Relaxed crystal structures

Ag2PbSiSe4 (I222), relaxed in r2SCAN+rVV10:
{"group": "I222", "cell": {"a": 7.087, "b": 7.202, "c": 7.627}, "sites": [["Ag", "4i", 0, 0, 0.3063], ["Pb", "2b", 0.5, 0, 0], ["Si", "2d", 0, 0.5, 0], ["Se", "8k", 0.186, 0.3134, 0.8312]]}

BaAg2SiSe4 (I-42m), relaxed in r2SCAN+rVV10:
{"group": "I-42m", "cell": {"a": 7.073, "c": 8.22}, "sites": [["Ag", "4d", 0, 0.5, 0.25], ["Ba", "2a", 0, 0, 0], ["Si", "2b", 0, 0, 0.5], ["Se", "8i", 0.1887, 0.1887, 0.3458]]}

BaAg2SnSe4 (I222), relaxed in r2SCAN+rVV10:
{"group": "I222", "cell": {"a": 7.141, "b": 7.471, "c": 8.331}, "sites": [["Ag", "4i", 0, 0, 0.3207], ["Ba", "2b", 0.5, 0, 0], ["Sn", "2d", 0, 0.5, 0], ["Se", "8k", 0.2051, 0.3021, 0.826]]}

AgBiSe2 (Fd-3m), relaxed in r2SCAN+rVV10:
{"group": "Fd-3m", "origin": 2, "cell": {"a": 11.608}, "sites": [["Ag", "16c", 0, 0, 0], ["Bi", "16d", 0.5, 0.5, 0.5], ["Se", "32e", 0.246, 0.246, 0.246]]}

Ag2BiSbSe4 (Imma), relaxed in r2SCAN+rVV10:
{"group": "Imma", "cell": {"a": 8.131, "b": 8.177, "c": 11.529}, "sites": [["Ag", "4a", 0, 0, 0], ["Ag", "4c", 0.25, 0.25, 0.25], ["Bi", "4b", 0, 0, 0.5], ["Sb", "4d", 0.25, 0.25, 0.75], ["Se", "8h", 0, 1.0027, 0.2453], ["Se", "8i", 0.2407, 0.25, 1.0016]]}

LuYAg2Se4 (Imma), relaxed in r2SCAN+rVV10:
{"group": "Imma", "cell": {"a": 8.038, "b": 8.147, "c": 11.453}, "sites": [["Ag", "4a", 0, 0, 0], ["Ag", "4c", 0.25, 0.25, 0.25], ["Y", "4b", 0, 0, 0.5], ["Lu", "4d", 0.25, 0.25, 0.75], ["Se", "8h", 0, 0.9919, 0.251], ["Se", "8i", 0.2513, 0.25, 0.996]]}

YAg2BiSe4 (R-3m), relaxed in r2SCAN+rVV10:
{"group": "R-3m", "cell": {"a": 4.141, "c": 38.845}, "sites": [["Y", "3a", 0, 0, 0], ["Bi", "3b", 0, 0, 0.5], ["Ag", "6c", 0, 0, 0.2517], ["Se", "6c", 0, 0, 0.1223], ["Se", "6c", 0, 0, 0.3741]]}

YAg2BiSe4 (Cmm2), relaxed in r2SCAN+rVV10:
{"group": "Cmm2", "cell": {"a": 9.611, "b": 9.648, "c": 4.317}, "sites": [["Y", "2a", 0, 0, 0.965], ["Bi", "2b", 0, 0.5, 0.4304], ["Ag", "4c", 0.25, 0.25, 0.1824], ["Se", "4d", 0.197, 0, 0.4572], ["Se", "4e", 0, 0.2947, -0.0855]]}

YAg2BiSe4 (Imma), relaxed in r2SCAN+rVV10:
{"group": "Imma", "cell": {"a": 8.198, "b": 8.151, "c": 11.596}, "sites": [["Ag", "4a", 0, 0, 0], ["Ag", "4c", 0.25, 0.25, 0.25], ["Bi", "4b", 0, 0, 0.5], ["Y", "4d", 0.25, 0.25, 0.75], ["Se", "8h", 0, 0.9968, 0.2483], ["Se", "8i", 0.2423, 0.25, 0.9991]]}
